Relaxed structures: Fm-3m LiI(100) on I4mm Pb2ZrTiO6(110) [perovskite (100)]

2 cells of LiI(100) on 1 of Pb2ZrTiO6(110), with [010] along [1-11]; the film is strained by −1.8% and −4.8% in the plane and +2.6% along its normal. The learned potential PET-MAD placed the film on the substrate, for up to three pairs of terminations. DFT then relaxed up to 6 Å on each side of the interface, with the rest of the substrate held and the rest of the film rigid, and the same atoms of each slab alone.

The interface (14 I, 14 Li, 30 O, 10 Pb, 5 Ti and 5 Zr atoms), relaxed in r2SCAN+rVV10:
78
Lattice="5.7721 0 0 -0.1768 5.7694 0 0 0 53.76" pbc="T T F"
Pb 1.294 1.429 7.213
O 4.803 1.557 7.186
O 1.717 3.702 7.315
Pb 4.093 3.868 7.287
Ti 1.471 4.09 9.138
O -0.027 5.159 9.079
O 2.817 5.53 9.102
Zr 4.496 1.132 9.18
O 3.432 2.859 9.237
O 0.627 2.264 9.281
O 1.743 3.917 11.148
Pb 4.185 4.1 11.242
O 4.72 1.108 11.27
Pb 1.432 1.331 11.296
Ti 4.495 1.239 13.226
O 0.276 2.449 13.226
O 3.178 2.515 13.226
Zr 1.508 4.136 13.226
O 3.156 5.418 13.226
O 0.105 5.496 13.226
O 4.691 1.049 15.177
Pb 1.448 1.395 15.236
Pb 4.246 4.279 15.236
O 1.716 3.934 15.295
Zr 4.482 1.251 17.245
O 0.358 2.534 17.245
O 3.08 2.611 17.245
Ti 1.52 4.124 17.245
O 3.074 5.334 17.245
O 0.204 5.4 17.245
O 1.716 3.934 19.195
O 4.691 1.049 19.313
Pb 1.448 1.395 19.254
Pb 4.246 4.279 19.254
O 0.255 2.466 21.241
Zr 1.511 4.139 21.245
Ti 4.495 1.248 21.255
O 3.17 2.495 21.251
O 3.173 5.403 21.259
O 0.121 5.503 21.269
O 4.674 1.047 23.231
Pb 1.471 1.389 23.296
O 1.716 3.932 23.322
Pb 4.293 4.295 23.297
Ti 1.557 4.168 25.189
O 3.147 5.249 25.199
Zr 4.487 1.234 25.267
O 2.924 2.399 25.313
O 0.268 2.628 25.251
O 0.39 5.559 25.26
Li 1.518 1.484 26.399
I 1.685 3.988 28.147
I 4.694 1.084 28.238
Li 4.561 3.975 28.465
I 4.564 3.985 31.321
I 1.771 1.101 31.383
Li 1.676 3.986 31.377
Li 4.656 1.102 31.49
Li 1.767 1.101 34.414
I 4.653 1.101 34.414
I 1.679 3.986 34.414
Li 4.565 3.986 34.414
I 1.767 1.101 37.475
Li 4.653 1.101 37.475
Li 1.679 3.986 37.475
I 4.565 3.986 37.475
Li 1.767 1.101 40.536
I 4.653 1.101 40.536
I 1.679 3.986 40.536
Li 4.565 3.986 40.536
I 1.76 1.102 43.511
I 4.557 3.986 43.511
Li 4.648 1.105 43.701
Li 1.673 3.99 43.701
Li 1.774 1.103 46.338
Li 4.572 3.988 46.338
I 4.663 1.101 46.646
I 1.689 3.986 46.646

The strained slab of Fm-3m LiI(100) alone (14 I and 14 Li atoms), relaxed in r2SCAN+rVV10:
28
Lattice="5.7721 0 0 -0.1768 5.7694 0 0 0 32" pbc="T T F"
I 4.652 1.098 6.82
I 1.677 3.983 6.82
Li 1.763 1.1 7.145
Li 4.56 3.985 7.145
Li 4.651 1.11 9.757
Li 1.677 3.994 9.757
I 1.766 1.107 9.962
I 4.564 3.992 9.962
Li 1.763 1.102 12.948
I 4.649 1.102 12.948
I 1.674 3.986 12.948
Li 4.56 3.986 12.948
I 1.763 1.102 16.009
Li 4.649 1.102 16.009
Li 1.674 3.986 16.009
I 4.56 3.986 16.009
Li 1.763 1.102 19.07
I 4.649 1.102 19.07
I 1.674 3.986 19.07
Li 4.56 3.986 19.07
I 1.755 1.102 22.046
I 4.553 3.987 22.046
Li 4.643 1.106 22.235
Li 1.669 3.99 22.235
Li 1.77 1.103 24.872
Li 4.567 3.988 24.872
I 4.659 1.101 25.18
I 1.684 3.986 25.18

The interface (14 I, 14 Li, 30 O, 10 Pb, 5 Ti and 5 Zr atoms), relaxed in r2SCAN+rVV10:
78
Lattice="5.7721 0 0 -0.1768 5.7694 0 0 0 53.76" pbc="T T F"
O 0.216 2.483 7.2
O 3.113 5.479 7.208
O 3.178 2.519 7.286
Zr 1.514 4.131 7.283
O 0.097 5.491 7.264
Ti 4.5 1.241 7.383
Pb 1.519 1.359 9.076
Pb 4.305 4.229 9.051
O 4.66 1.079 9.178
O 1.671 3.965 9.231
O 0.354 2.541 11.249
O 3.076 2.591 11.211
O 3.079 5.32 11.245
O 0.221 5.396 11.234
Zr 4.483 1.246 11.259
Ti 1.515 4.126 11.251
Pb 1.448 1.395 13.235
O 1.716 3.934 13.176
Pb 4.246 4.279 13.235
O 4.691 1.049 13.294
Ti 4.495 1.239 15.244
O 0.276 2.449 15.244
O 3.178 2.515 15.244
Zr 1.508 4.136 15.244
O 3.156 5.418 15.244
O 0.105 5.496 15.244
O 4.691 1.049 17.194
Pb 1.448 1.395 17.253
O 1.716 3.934 17.312
Pb 4.246 4.279 17.253
Zr 4.482 1.251 19.262
O 0.358 2.534 19.262
O 3.08 2.611 19.262
Ti 1.52 4.124 19.262
O 3.074 5.334 19.262
O 0.204 5.4 19.262
Pb 1.47 1.426 21.213
O 1.711 3.917 21.205
Pb 4.317 4.335 21.232
O 4.678 1.012 21.323
O 0.297 2.416 23.161
Ti 4.519 1.265 23.313
O 3.212 2.55 23.316
Zr 1.601 4.125 23.3
O 0.076 5.404 23.253
O 3.126 5.477 23.28
Pb 1.464 1.405 25.109
Pb 4.605 4.34 25.074
O 4.817 1.033 25.244
O 1.367 3.787 25.356
Li 4.548 1.214 27.199
Li 1.542 3.998 27.274
I 1.642 1.113 28.241
I 4.418 4.018 28.234
I 4.526 1.154 31.337
I 1.553 4.036 31.34
Li 1.641 1.154 31.509
Li 4.442 4.041 31.495
I 1.641 1.155 34.416
Li 4.527 1.155 34.416
Li 1.552 4.04 34.416
I 4.438 4.04 34.416
Li 1.641 1.155 37.477
I 4.527 1.155 37.477
I 1.552 4.04 37.477
Li 4.438 4.04 37.477
I 1.641 1.155 40.539
Li 4.527 1.155 40.539
Li 1.552 4.04 40.539
I 4.438 4.04 40.539
I 4.52 1.156 43.514
I 1.545 4.04 43.514
Li 1.635 1.159 43.703
Li 4.433 4.044 43.703
Li 4.534 1.157 46.34
Li 1.56 4.042 46.34
I 1.651 1.155 46.649
I 4.448 4.04 46.649
